Relaxed structures: amorphous Al41Hf38Ta21 oxide

A learned potential made each cell by melting and quenching, and DFT then relaxed it at 0 K.

A cell of the glass, with its volume free (Al15Hf13O66Ta7), relaxed in r2SCAN+rVV10:
101
Lattice="10.742 0 0 0 10.742 0 0 0 10.742" pbc="T T T"
Al 1.689 9.172 0.324
O 8.44 2.446 0.45
Hf 4.404 4.156 0.351
Hf 8.832 0.084 0.453
O 3.186 8.196 0.454
O 9.215 6.762 0.571
O 10.671 9.364 0.748
O 6.917 0.536 0.849
O 5.532 8.643 0.875
O 5.359 2.461 0.951
Hf 7.438 8.039 1.029
Ta 10.003 2.908 1.437
O 10.204 0.973 1.695
O 0.477 4.618 1.83
Al 4.01 8.953 1.827
Al 9.822 5.83 1.909
Al 5.693 1.044 1.965
O 6.898 6.449 1.952
O 8.566 9.457 2.019
O 3.336 4.752 2.056
O 2.107 9.693 2.076
O 4.379 10.672 2.175
O 8.885 4.34 2.416
Hf 10.704 9.928 2.772
O 10.162 7.273 2.938
Al 2.898 0.408 3.129
O 3.18 2.327 3.071
O 4.422 7.742 3.122
O 2.064 6.698 3.208
Al 3.779 6.022 3.269
Hf 1.738 3.976 3.436
O 5.893 1.871 3.498
O 10.498 2.793 3.523
O 5.329 4.836 3.516
Al 6.649 5.954 3.542
O 1.226 0.591 3.665
Al 4.626 3.182 3.739
O 9.546 0.134 4.24
O 8.221 5.798 4.264
Ta 0.663 6.971 4.319
O 6.717 9.773 4.269
Ta 9.183 4.099 4.544
O 0.252 5.106 4.478
O 0.829 8.937 4.541
O 3.588 10.061 4.528
O 3.16 5.098 4.745
Ta 5.215 8.778 4.764
O 7.626 3.189 4.913
O 6.303 7.136 4.885
Hf 0.209 1.399 5.225
Al 6.356 2.045 5.209
O 1.789 2.791 5.16
O 4.721 2.738 5.504
O 8.991 8.165 5.526
Hf 8.342 9.998 5.563
O 3.699 7.707 5.733
Al 7.972 6.756 5.817
Hf 2.246 9.188 5.904
O 10.075 3.109 6.022
O 1.347 6.925 6.21
O 7.018 0.901 6.339
O 9.029 5.275 6.335
O 1.837 0.473 6.398
O 5.357 9.497 6.5
Hf 2.989 2.384 6.704
Ta 3.541 5.874 6.662
O 9.848 0.389 6.761
O 5.252 5.43 7.15
O 2.791 4.28 7.296
O 7.311 7 7.418
O 4.38 1.23 7.696
O 1.281 9.068 7.68
O 7.811 9.781 7.702
Ta 9.597 4.155 7.797
Ta 5.776 0.048 7.88
Al 8.612 0.787 8.089
O 1.433 2.2 8.189
O 8.922 2.52 8.215
O 3.096 6.918 8.281
Hf 0.948 7.095 8.263
Hf 0.865 0.235 8.422
O 0.507 4.889 8.573
O 9.751 7.613 8.607
Al 8.018 8.187 8.552
Hf 6.486 5.521 8.799
O 8.409 5.014 8.916
O 7.019 1.045 9.085
O 5.018 9.59 9.063
O 9.816 0.341 9.371
Al 1.397 3.502 9.392
O 6.138 3.723 9.731
O 6.757 7.381 9.729
Hf 4.628 7.853 9.917
O 1.92 10.484 9.932
O 2.95 3.625 10.064
O 4.855 5.857 10.13
O 1.027 7.663 10.161
O 8.468 9.028 10.188
Al 10.029 8.02 10.402
Al 6.773 2.224 10.491
O 0.269 2.968 10.624

A cell of the glass, with its volume free (Al13Hf13O63Ta7), relaxed in r2SCAN+rVV10:
96
Lattice="10.5687 0 0 0 10.5687 0 0 0 10.5687" pbc="T T T"
O 3.932 2.344 0.032
Hf 5.533 3.491 0.14
O 2.696 5.488 0.122
O 5.669 5.453 0.244
O 5.528 7.998 0.357
Ta 2.286 1.717 0.596
Ta 9.515 6.88 0.852
O 10.362 8.481 1.008
O 1.305 3.292 1.117
Hf 4.262 6.614 1.244
Hf 1.754 9.029 1.196
Hf 6.345 9.795 1.231
O 7.642 0.893 1.363
O 1.31 0.433 1.792
O 5.003 0.334 1.9
Ta 1.777 4.955 1.925
O 8.052 6.42 1.979
O 5.869 2.983 2.132
O 3.79 4.621 2.055
O 10.498 5.721 2.159
O 2.378 6.992 2.233
O 3.301 9.26 2.545
O 3.157 1.958 2.565
Al 7.401 2.127 2.6
O 8.612 3.369 2.71
O 7.116 8.851 2.722
Al 4.318 3.237 3.024
O 5.215 6.713 2.975
Al 3.825 0.371 3.181
Al 6.997 7.257 3.405
O 0.753 9.037 3.353
Al 0.989 0.266 3.518
Hf 8.853 5.079 3.5
O 1.803 4.59 3.754
O 10.323 1.286 4.045
O 7.005 5.387 4.093
O 7.328 1.332 4.175
Hf 2.675 8.192 4.173
O 8.736 7.361 4.313
O 2.401 0.057 4.541
Al 5.27 5.656 4.518
Al 10.259 8.201 4.503
O 4.692 0.839 4.64
O 4.528 3.953 4.627
O 3.498 6.462 5.038
O 1.053 7.262 5.097
O 10.092 4.956 5.151
O 6.219 7.583 5.164
Hf 8.964 0.871 5.302
Al 6.129 1.028 5.559
Hf 1.619 5.373 5.641
O 3.904 8.954 5.577
O 9.604 9.441 5.553
Al 3.71 0.13 6.055
O 8.606 2.685 6.111
Hf 7.845 8.314 6.105
O 7.282 10.316 6.076
Al 9.947 3.705 6.337
O 6.158 2.654 6.369
O 1.066 3.318 6.374
O 5.453 5.482 6.365
O 3.376 2.217 6.598
Ta 4.587 3.784 6.745
Hf 4.594 7.397 6.726
O 8.927 6.93 7.04
O 5.194 0.286 7.119
O 10.496 1.002 7.108
O 2.993 4.902 7.202
O 2.481 0.039 7.466
Ta 1.695 1.829 7.471
O 0.708 5.89 7.642
O 2.806 7.937 7.683
O 6.192 8.246 7.749
Hf 7.433 3.183 7.934
O 9.435 4 8.012
O 8.33 9.268 8.044
Al 6.634 10.221 8
O 7.873 1.205 8.227
Ta 9.765 10.344 8.449
O 5.333 3.617 8.513
Ta 9.411 5.895 8.472
O 7.454 5.257 8.578
O 4.497 6.448 8.663
O 0.535 9.128 8.7
Al 2.308 9.297 8.787
Hf 2.4 6.265 8.861
O 1.614 2.221 9.244
Hf 6.316 6.837 9.393
O 6.619 10.372 9.807
O 8.392 7.165 9.851
O 9.565 0.585 10.08
O 7.297 2.827 10.056
O 10.565 5.926 10.092
Al 7.848 1.12 10.176
O 2.501 7.989 10.168
O 2.408 10.453 10.271

A cell of the glass, with its volume free (Al15Hf13O66Ta7), relaxed in r2SCAN+rVV10:
101
Lattice="10.6672 0 0 0 10.6672 0 0 0 10.6672" pbc="T T T"
O 2.902 7.805 0.035
O 4.071 4.356 0.099
O 4.76 9.501 0.053
Ta 3.404 2.686 0.319
Al 8.584 0.46 0.36
O 2.156 0.258 0.51
O 6.869 0.511 0.494
Al 1.18 7.389 0.484
O 7.548 7.228 0.698
O 0.066 3.847 0.862
O 9.657 9.834 0.913
O 4.803 1.573 1.107
O 1.78 5.821 1.064
Hf 3.815 6.133 1.091
O 10.197 6.739 1.178
Hf 3.286 9.414 1.386
Al 0.593 10.389 1.402
O 1.302 8.8 1.626
Al 6.464 1.672 1.848
O 2.431 2.974 1.839
Hf 7.3 5.314 1.845
O 8.392 1.593 1.885
Ta 0.326 5.098 2.265
O 6.37 3.443 2.385
O 5.332 5.779 2.37
O 8.953 4.315 2.458
O 0.316 1 2.568
O 3.709 7.765 2.6
Ta 9.429 2.373 3.267
O 2.859 10.525 3.271
O 5.91 1.179 3.45
Hf 2.025 1.888 3.43
O 1.956 5.242 3.442
O 0.401 3.317 3.483
O 7.38 6.493 3.625
O 3.877 2.738 3.997
O 10.28 5.916 3.973
Hf 5.38 6.91 4.103
Ta 5.625 3.175 4.206
O 5.104 8.95 4.295
O 7.998 2.939 4.45
O 1.237 7.792 4.356
O 9.135 8.429 4.438
Hf 2.898 8.739 4.41
Al 8.836 6.687 4.574
Al 5.547 10.591 4.628
O 9.423 0.935 4.723
O 5.275 4.88 4.965
Ta 1.409 6.017 5.077
O 7.197 10.606 5.13
O 3.517 6.909 5.219
O 1.81 1.932 5.427
Al 7.774 1.621 5.615
Ta 8.924 9.809 5.587
O 4.472 0.532 5.884
O 6.174 2.414 5.963
Al 2.754 0.61 6.136
O 0.29 4.641 6.138
O 5.862 6.945 6.137
O 2.22 9.626 6.11
O 2.697 4.944 6.157
O 8.612 6.277 6.285
Ta 4.438 5.67 6.863
O 0.82 7.061 6.884
O 7.789 8.798 6.857
O 10.339 9.712 6.9
O 8.297 0.836 7.1
Hf 1.845 3.362 7.186
Al 7.254 7.052 7.275
O 2.769 1.429 7.645
O 4.089 3.752 7.578
Hf 5.038 1.88 7.65
Hf 10.108 5.736 7.653
O 0.152 2.267 7.776
Hf 1.384 8.762 7.874
O 6.378 5.538 8.117
O 3.751 6.872 8.069
Hf 9.866 0.619 8.272
Al 7.108 9.602 8.287
O 5.891 0.129 8.498
O 0.988 4.687 8.6
O 9.021 4.241 8.68
O 6.203 8.109 8.717
O 3.129 9.45 8.677
O 6.438 2.683 8.765
O 8.471 6.941 8.853
Al 7.249 4.16 8.95
O 0.879 10.434 8.959
Al 2.455 0.533 9.28
Al 4.306 8.164 9.39
O 8.492 9.85 9.407
O 4.075 1.354 9.558
O 0.376 7.767 9.557
Hf 10.614 3.296 9.687
O 1.868 2.438 9.773
Al 6.698 6.615 9.822
O 9.515 1.585 10.045
Al 5.403 0.4 10.243
O 5.053 6.8 10.404
O 7.114 4.91 10.542
Hf 9.162 8.029 10.529

A cell of the glass, with its volume free (Al13Hf13O63Ta7), relaxed in r2SCAN+rVV10:
96
Lattice="10.3887 0 0 0 10.3887 0 0 0 10.3887" pbc="T T T"
Hf 1.227 0.233 0.031
O 3.839 7.776 0.003
O 7.563 1.563 0.326
O 9.839 6.117 0.272
O 1.119 8.54 0.256
O 5.317 3.088 0.613
O 8.509 3.776 0.62
Al 8.193 5.56 0.807
O 0.411 2.686 0.887
Hf 0.832 4.708 1.039
O 2.774 1.398 1.067
Al 2.489 7.731 1.11
O 7.117 6.996 1.241
Ta 6.939 2.88 1.652
O 4.761 5.765 1.741
O 7.788 9.548 1.735
O 2.377 3.749 2.027
O 1.934 6.245 1.95
O 0.779 0.336 2.057
Al 1.533 2.048 2.189
O 7.304 4.816 2.317
O 2.562 8.75 2.547
O 6.056 1.089 2.591
O 10.019 4.956 2.763
O 10.366 7.891 3.022
O 5.338 8.545 3.041
O 8.153 2.482 3.096
Ta 3.815 4.635 3.069
Hf 6.303 6.723 3.069
Al 0.929 9.313 3.073
O 5.424 3.44 3.159
Ta 7.243 10.005 3.446
O 0.858 2.183 3.846
Hf 0.709 6.295 3.798
Al 3.805 8.929 3.774
O 8.894 0.147 4.031
Hf 8.518 4.151 4.033
O 3.806 0.266 4.088
Ta 4.919 1.729 4.131
O 3.32 2.899 4.121
O 2.278 5.041 4.327
O 4.719 5.936 4.29
O 7.337 8.253 4.288
O 7.773 5.992 4.449
Al 10.32 0.891 4.659
O 0.957 9.821 4.791
Al 1.686 3.406 4.881
O 6.458 0.672 5.042
O 3.167 7.968 5.135
O 10.259 4.19 5.198
O 0.6 6.949 5.727
O 7.84 3.233 5.839
O 4.912 2.322 5.983
Ta 7.444 7.259 5.991
O 10.045 1.645 6.257
O 6.177 5.558 6.336
Hf 4.312 6.577 6.378
O 2.055 2.647 6.489
O 5.81 8.018 6.568
O 8.69 8.492 6.57
Hf 1.681 8.638 6.557
Al 9.489 3.347 6.674
O 2.54 0.226 6.784
Hf 6.74 1.588 6.905
Al 3.709 1.529 7.02
O 2.995 5.161 7.037
O 8.502 5.889 7.141
Al 10.282 6.127 7.135
Al 1.055 1.128 7.273
O 0.342 4.451 7.594
O 3.3 7.97 7.619
O 5.069 0.505 7.694
O 0.392 9.889 7.694
Al 9.097 9.486 7.93
Ta 6.837 4.732 7.955
O 7.822 0.328 8.102
O 6.065 3.065 8.134
Ta 2.157 3.962 8.146
O 8.572 3.242 8.22
O 0.598 7.286 8.211
O 3.489 2.565 8.527
O 5.138 5.742 8.499
O 0.857 1.991 8.824
Hf 4.481 9.198 8.76
O 6.203 8.297 9.385
O 8.815 8.479 9.367
O 2.964 10.34 9.426
O 7.244 5.462 9.673
O 2.001 4.807 9.792
Al 10.263 7.596 9.783
Hf 9.294 2.304 9.862
O 9.624 0.317 10.072
Hf 4.266 1.627 10.185
Hf 7.459 9.883 10.225
O 5.467 0.075 10.271
Hf 5.523 6.618 10.283

A cell of the glass, with its volume free (Al15Hf13O66Ta7), relaxed in r2SCAN+rVV10:
101
Lattice="10.5869 0 0 0 10.5869 0 0 0 10.5869" pbc="T T T"
O 9.354 2.098 0.049
O 5.419 3.226 0.197
Al 0.453 6.19 0.436
Al 5.653 7.727 0.461
O 8.384 9.898 0.519
O 4.01 0.527 0.58
O 3.901 7.238 0.696
Al 7.289 5.578 0.798
O 7.408 7.359 0.819
Ta 2.079 9.963 0.99
Ta 9.192 8.246 1.099
O 0.472 8.894 1.073
Al 0.096 1.677 1.243
O 6.883 1.704 1.404
O 1.772 6.011 1.691
O 9.736 6.279 1.724
O 5.623 9.022 1.662
Hf 4.798 2.016 1.839
Al 7.97 0.441 1.889
O 3.173 3.149 2.117
O 0.425 3.214 2.103
O 1.531 0.698 2.329
O 6.718 4.894 2.262
Al 3.243 7.028 2.356
O 9.501 1.09 2.474
O 2.85 8.919 2.492
Ta 1.929 4.366 2.817
O 9.029 8.244 2.982
O 4.236 0.481 3.197
O 6.986 10.402 3.208
O 3.425 5.463 3.433
Ta 5.161 9.356 3.387
O 5.537 2.704 3.616
O 9.046 4.425 3.649
O 4.631 7.479 3.615
Ta 9.354 6.392 3.687
Hf 10.017 2.6 3.892
Hf 7.023 4.115 4.019
O 0.624 5.946 4.026
Hf 2.278 0.271 4.169
O 8.055 2.15 4.442
O 1.328 3.585 4.436
O 7.531 6.331 4.435
O 0.569 1.164 4.835
Al 4.369 6.104 4.922
Hf 7.461 0.345 5.117
O 6.203 9.142 5.112
O 1.321 9.302 5.077
Al 4.697 2.559 5.167
O 3.745 9.62 5.188
O 3.083 1.874 5.342
O 5.013 4.364 5.433
O 8.852 9.562 5.515
O 2.812 6.734 5.589
O 9.612 7.04 5.574
O 5.59 1.083 5.83
O 9.994 3.066 6.01
Al 2.595 8.411 6.025
O 7.44 4.029 6.08
Hf 0.883 6.09 6.054
O 5.664 6.642 6.148
Hf 7.56 7.693 6.085
Hf 1.313 2.509 6.347
Hf 10.555 9.544 6.652
Al 8.454 2.8 6.788
O 1.92 4.433 6.816
Ta 4.926 10.005 6.791
Al 6.336 5.135 6.886
O 8.096 1.034 7.01
O 1.144 7.935 7.095
O 1.381 0.581 7.243
O 3.721 8.589 7.416
O 6.612 9.34 7.443
O 7.643 6.275 7.633
O 10.452 5.628 7.825
O 8.959 8.424 7.75
O 4.376 0.468 8.198
O 5.775 3.99 8.167
Al 9.209 6.754 8.393
O 0.62 2.778 8.498
O 8.447 3.052 8.493
O 3.67 5.85 8.503
Hf 8.067 10.274 8.558
O 10.03 10.497 8.555
Hf 1.708 4.797 8.814
Al 0.776 1.015 8.867
Hf 3.298 7.735 9.302
O 6.619 0.728 9.525
Ta 4.701 4.57 9.54
Al 9.737 3.534 9.602
O 3.061 3.651 9.723
O 5.184 8.778 9.684
O 1.651 6.655 9.75
O 2.413 9.437 9.792
Al 4.964 10.552 9.793
O 9.682 7.162 10.062
Hf 7.29 2.608 10.214
O 0.333 4.576 10.321
O 5.79 5.929 10.388
O 8.204 4.442 10.468
O 1.125 0.92 10.577
